Relaxed surfaces of Ba3Se7Te2Pb6 (P-31m)

Miller indices refer to the conventional cell with roughly a = 7.8 Å, c = 11.0 Å. A slab's termination, or an adsorbate's site, needn't be the most stable one. Unless it was free, the lattice is the bulk crystal's, which may come from another functional.

A (2-1-12) slab (12 Ba, 24 Pb, 28 Se and 8 Te atoms), relaxed in r2SCAN+rVV10:
72
Lattice="13.5237 0 0 0 13.552 0 0 0 25.5202" pbc="T T F"
Ba 6.802 2.258 7.915
Te 0.007 4.516 7.926
Ba 6.765 6.776 7.871
Te 0.007 9.036 7.926
Ba 6.802 11.294 7.915
Se 4.481 0 8.002
Se 4.442 4.474 7.994
Se 9.068 4.516 8.036
Se 9.068 9.035 8.036
Se 4.442 9.078 7.994
Pb 11.361 2.149 8.134
Pb 11.361 11.403 8.134
Se 9.069 0 8.16
Se 13.495 0 8.163
Pb 2.372 2.25 8.188
Pb 2.374 6.776 8.187
Pb 11.214 6.776 8.177
Pb 2.372 11.302 8.188
Pb 8.945 4.56 10.924
Pb 8.945 8.992 10.924
Pb 0.033 0 11.018
Pb 8.91 0 11.047
Se 2.249 2.279 11.042
Pb 13.448 4.607 11.007
Se 6.872 6.776 11.044
Se 11.302 6.776 11.033
Pb 13.448 8.945 11.007
Se 2.249 11.273 11.042
Se 6.904 2.284 11.107
Se 2.263 6.776 11.053
Se 6.904 11.268 11.107
Ba 4.595 0 11.188
Te 11.295 2.27 11.152
Ba 4.591 4.513 11.196
Ba 4.591 9.039 11.196
Te 11.295 11.282 11.152
Ba 2.086 2.263 14.324
Ba 2.082 6.776 14.332
Ba 2.086 11.289 14.324
Te 8.906 4.506 14.368
Se 13.297 4.492 14.413
Te 8.906 9.046 14.368
Se 13.297 9.06 14.413
Se 4.414 0 14.467
Se 8.899 0 14.487
Se 13.329 0 14.476
Pb 6.753 2.169 14.513
Se 4.428 4.497 14.478
Pb 6.644 6.776 14.502
Pb 11.291 6.776 14.473
Se 4.428 9.055 14.478
Pb 6.753 11.383 14.513
Pb 11.256 2.216 14.596
Pb 11.256 11.336 14.596
Pb 4.303 0 17.333
Pb 8.986 0 17.343
Pb 4.305 4.526 17.332
Pb 4.305 9.026 17.332
Pb 8.839 4.627 17.386
Se 6.706 6.776 17.357
Se 11.132 6.776 17.36
Pb 8.839 8.925 17.386
Se 2.235 2.302 17.526
Se 11.133 2.26 17.484
Se 2.196 6.776 17.518
Se 2.235 11.25 17.526
Se 11.133 11.292 17.484
Ba 13.436 0 17.65
Te 6.67 2.26 17.594
Ba 13.399 4.518 17.605
Ba 13.399 9.034 17.605
Te 6.67 11.292 17.594

A (5-1-42) slab (24 Ba, 48 Pb, 56 Se and 16 Te atoms), relaxed in r2SCAN+rVV10:
144
Lattice="19.1454 0 0 9.5128 21.3873 0 0 0 25.933" pbc="T T F"
Te 19.117 20.071 7.935
Ba 9.572 5.748 8.024
Te 19.138 5.814 7.971
Ba 19.098 12.831 7.956
Se 22.277 12.899 7.979
Se 25.48 19.817 8.048
Ba 9.529 19.966 7.952
Se 12.721 19.952 8.022
Se 6.389 5.529 8.098
Se 12.753 5.752 8.126
Se 15.871 12.719 8.087
Pb 3.348 5.594 8.21
Pb 15.831 5.59 8.229
Se 9.484 12.831 8.241
Pb 6.503 12.71 8.271
Pb 12.944 12.696 8.276
Pb 22.423 19.69 8.295
Pb 15.844 19.906 8.3
Ba 12.705 2.789 9.207
Ba 22.301 10.003 9.189
Ba 12.691 17.043 9.206
Te 3.157 2.861 9.352
Se 9.498 2.932 9.424
Se 15.92 3.033 9.41
Te 12.743 9.963 9.424
Se 19.071 10.034 9.439
Se 9.443 17.147 9.372
Se 15.925 17.305 9.387
Pb 19.244 17.362 9.45
Pb 6.511 3.086 9.531
Pb 9.569 10.263 9.492
Pb 25.607 17.363 9.489
Pb 19.15 3.17 9.55
Se 6.358 10.201 9.557
Pb 16.073 10.248 9.558
Se 22.262 17.22 9.586
Pb 22.189 14.071 10.536
Pb 9.452 0.059 10.621
Pb 19.134 7.214 10.641
Pb 12.638 21.117 10.614
Ba 16.035 0.062 10.746
Pb 12.647 6.866 10.747
Se 3.207 7.046 10.659
Se 12.759 14.101 10.733
Pb 9.531 14.307 10.652
Se 19.198 14.277 10.726
Se 22.289 21.258 10.672
Te 15.96 7.084 10.849
Ba 6.448 7.204 10.796
Ba 15.995 14.382 10.798
Se 15.928 21.252 10.801
Se 9.651 21.385 10.756
Se 9.664 7.114 10.851
Te 6.355 14.228 10.863
Se 22.367 11.427 12.045
Se 12.769 18.485 12.049
Se 12.849 4.186 12.09
Pb 15.864 4.202 12.147
Se 25.471 18.47 12.139
Pb 15.796 18.566 12.086
Se 6.335 4.23 12.164
Pb 3.068 4.251 12.212
Se 19.146 4.258 12.176
Se 15.925 11.393 12.189
Pb 22.309 18.47 12.235
Te 19.09 18.554 12.214
Pb 12.742 11.236 12.338
Pb 6.213 11.405 12.277
Te 9.546 11.394 12.28
Ba 19.176 11.489 12.332
Ba 9.561 18.551 12.297
Ba 9.607 4.259 12.353
Ba 12.68 1.32 13.601
Pb 19.114 1.573 13.595
Ba 22.249 8.55 13.58
Ba 12.662 15.646 13.636
Te 3.164 1.416 13.653
Pb 6.497 1.404 13.655
Se 15.931 1.416 13.744
Pb 9.642 8.558 13.721
Te 22.279 15.642 13.719
Pb 19.06 15.726 13.698
Se 6.375 8.579 13.769
Se 12.71 8.551 13.757
Pb 15.992 8.607 13.786
Se 19.006 8.623 13.843
Pb 25.573 15.631 13.847
Se 15.898 15.727 13.794
Se 9.489 1.382 13.888
Se 9.454 15.712 13.884
Ba 6.262 5.605 15.137
Se 3.047 5.695 15.082
Te 15.896 5.725 15.084
Se 6.295 12.945 15.132
Ba 25.374 19.815 15.135
Te 15.868 19.968 15.07
Pb 19.209 5.943 15.186
Ba 15.82 12.748 15.187
Se 12.572 12.812 15.177
Se 22.171 19.919 15.207
Se 9.465 20.095 15.199
Pb 12.722 5.595 15.292
Se 9.503 5.763 15.274
Pb 22.404 12.75 15.312
Se 19.079 12.939 15.261
Pb 9.585 13.079 15.319
Pb 12.692 19.889 15.281
Pb 19.18 20.126 15.397
Se 19.106 16.977 16.347
Pb 3.142 2.547 16.441
Se 6.353 2.608 16.376
Pb 15.783 2.561 16.375
Pb 12.706 9.639 16.383
Pb 6.2 9.723 16.402
Pb 15.762 16.833 16.444
Se 12.785 2.775 16.494
Te 19.113 2.846 16.509
Se 15.936 9.777 16.523
Se 22.358 9.877 16.509
Pb 22.125 16.835 16.483
Se 25.444 16.892 16.546
Te 9.553 9.948 16.581
Se 12.78 17.049 16.561
Ba 9.554 2.806 16.744
Ba 19.151 10.02 16.726
Ba 9.532 17.154 16.727
Pb 6.379 14.29 17.633
Pb 18.946 14.506 17.638
Pb 6.207 0.1 17.662
Pb 18.912 0.113 17.657
Pb 9.362 7.215 17.723
Pb 16.024 7.219 17.704
Se 12.739 21.366 17.692
Se 15.985 0.09 17.846
Se 19.103 7.058 17.807
Se 6.322 7.28 17.835
Ba 22.283 7.062 17.909
Se 9.502 14.245 17.911
Se 15.888 14.379 17.885
Te 12.717 6.995 17.962
Te 22.252 14.126 17.998
Ba 12.694 14.231 17.981
Se 19.092 21.298 17.954
Ba 22.271 21.365 17.977

A (2-1-11) slab (18 Ba, 36 Pb, 42 Se and 12 Te atoms), relaxed in r2SCAN+rVV10:
108
Lattice="13.5237 0 0 0.0565 23.4563 0 0 0 26.8613" pbc="T T F"
Te 2.375 19.594 7.92
Te 9.133 7.779 7.957
Se 6.761 3.974 8.15
Pb 6.335 6.731 8.583
Pb 13.067 18.979 8.58
Pb 4.033 3.343 8.679
Pb 8.243 10.541 8.825
Pb 10.174 15.001 8.814
Pb 1.463 22.507 8.807
Se 12.205 21.711 9.102
Se 0.74 2.117 9.21
Se 3.113 5.963 9.326
Se 5.471 10.044 9.27
Se 7.588 14.01 9.289
Se 9.738 17.707 9.318
Ba 11.193 1.367 9.588
Ba 2.393 9.078 9.617
Ba 9.054 20.841 9.62
Ba 0.027 5.168 9.71
Ba 4.545 13.073 9.763
Ba 6.665 17.025 9.822
Se 8.141 0.39 10.293
Se 10.511 4.4 10.334
Se 12.864 8.287 10.295
Se 1.487 12.143 10.294
Se 3.679 16.094 10.403
Se 6.033 20.09 10.364
Pb 7.597 3.405 10.784
Pb 9.965 7.285 10.811
Pb 3.113 19.216 10.829
Pb 12.228 11.107 11.09
Pb 0.993 15.114 11.138
Pb 5.483 22.962 11.146
Te 11.275 14.326 11.529
Te 13.537 18.243 11.481
Se 2.208 22.152 11.514
Te 4.5 2.607 11.573
Te 6.825 6.528 11.621
Se 9.026 10.446 11.578
Pb 1.38 1.651 11.967
Pb 5.985 9.531 12.127
Pb 8.318 13.295 12.106
Pb 3.767 5.704 12.187
Pb 10.502 17.537 12.221
Pb 12.736 21.43 12.153
Se 12.021 0.843 12.625
Se 9.852 20.428 12.648
Se 3.118 8.648 12.663
Se 0.817 4.689 12.868
Se 5.337 12.605 12.881
Se 7.598 16.496 12.944
Ba 9.02 0.037 13.409
Ba 0.021 7.783 13.395
Ba 2.281 11.668 13.374
Ba 11.237 3.894 13.453
Ba 4.509 15.719 13.487
Ba 6.769 19.605 13.466
Se 12.716 10.891 13.918
Se 1.453 14.783 13.98
Se 5.973 22.698 13.993
Se 8.236 3.088 14.236
Se 10.462 6.96 14.213
Se 3.672 18.74 14.198
Pb 9.811 9.85 14.641
Pb 7.578 5.957 14.708
Pb 0.805 17.857 14.734
Pb 3.023 21.683 14.674
Pb 11.996 14.093 14.755
Pb 5.354 2.28 14.894
Te 13.489 20.86 15.24
Te 2.233 1.324 15.288
Se 4.582 5.235 15.348
Te 9.039 13.062 15.332
Se 11.288 16.941 15.284
Te 6.777 9.145 15.38
Pb 1.307 4.425 15.715
Pb 5.798 12.273 15.724
Pb 8.085 16.281 15.772
Pb 3.677 8.171 16.032
Pb 10.349 20.103 16.05
Pb 12.66 0.527 16.077
Se 0.757 7.298 16.498
Se 3.111 11.294 16.458
Se 9.803 22.987 16.528
Se 12.117 3.541 16.568
Se 5.303 15.244 16.568
Se 7.45 19.101 16.566
Ba 0.125 10.362 17.039
Ba 2.245 14.314 17.098
Ba 11.26 6.547 17.241
Ba 4.398 18.309 17.244
Ba 6.763 22.219 17.151
Ba 9.065 2.564 17.273
Se 10.576 9.68 17.543
Se 3.677 21.424 17.535
Se 12.726 13.377 17.572
Se 1.319 17.344 17.592
Se 5.994 1.815 17.652
Se 8.109 5.677 17.759
Pb 10.139 12.387 18.047
Pb 12.071 16.846 18.037
Pb 5.327 4.88 18.055
Pb 2.701 0.588 18.182
Pb 7.247 8.408 18.281
Pb 0.455 20.656 18.279
Se 13.552 23.414 18.711
Te 4.415 7.793 18.941
Te 11.181 19.608 18.904

A (10-12) slab (9 Ba, 18 Pb, 21 Se and 6 Te atoms), relaxed in r2SCAN+rVV10:
54
Lattice="7.8242 0 0 0 17.4736 0 0 0 27.3571" pbc="T T F"
Te 7.767 17.344 7.935
Se 5.289 5.835 7.955
Ba 4.059 8.815 8.002
Se 2.61 11.613 8.181
Pb 6.488 3.136 8.271
Pb 1.484 14.595 8.315
Pb 2.32 1.014 9.45
Se 1.129 3.955 9.367
Ba 7.809 6.996 9.386
Pb 4.963 12.708 9.437
Se 6.505 9.97 9.472
Se 3.792 15.668 9.567
Ba 3.852 5.222 10.73
Pb 1.314 10.991 10.72
Pb 6.453 16.882 10.685
Se 5.249 2.318 10.75
Se 2.665 8.223 10.776
Te 7.813 13.973 10.889
Se 1.292 0.558 12.09
Se 6.516 6.485 12.218
Pb 5.423 9.308 12.16
Ba 7.797 3.529 12.332
Te 3.939 12.211 12.257
Pb 2.715 15.153 12.265
Pb 1.246 7.597 13.547
Ba 3.912 1.708 13.679
Se 2.606 4.717 13.699
Se 0 10.445 13.679
Se 5.218 16.173 13.658
Pb 6.578 13.292 13.811
Ba 0.027 17.361 15.025
Pb 5.109 5.736 15.092
Te 3.885 8.679 15.1
Se 1.308 14.405 15.139
Pb 2.401 11.582 15.197
Se 6.532 2.858 15.267
Te 0.011 6.917 16.468
Se 2.575 1.098 16.607
Pb 6.51 9.899 16.637
Se 5.159 12.667 16.581
Ba 3.972 15.668 16.627
Pb 1.371 4.007 16.672
Se 4.032 5.222 17.79
Pb 5.504 2.402 17.907
Pb 2.861 8.182 17.92
Se 1.319 10.92 17.885
Ba 0.015 13.894 17.971
Se 6.696 16.934 17.99
Pb 6.341 6.295 19.042
Pb 1.336 0.28 19.087
Se 5.214 9.277 19.177
Te 0.057 3.546 19.423
Ba 3.766 12.075 19.355
Se 2.535 15.055 19.402
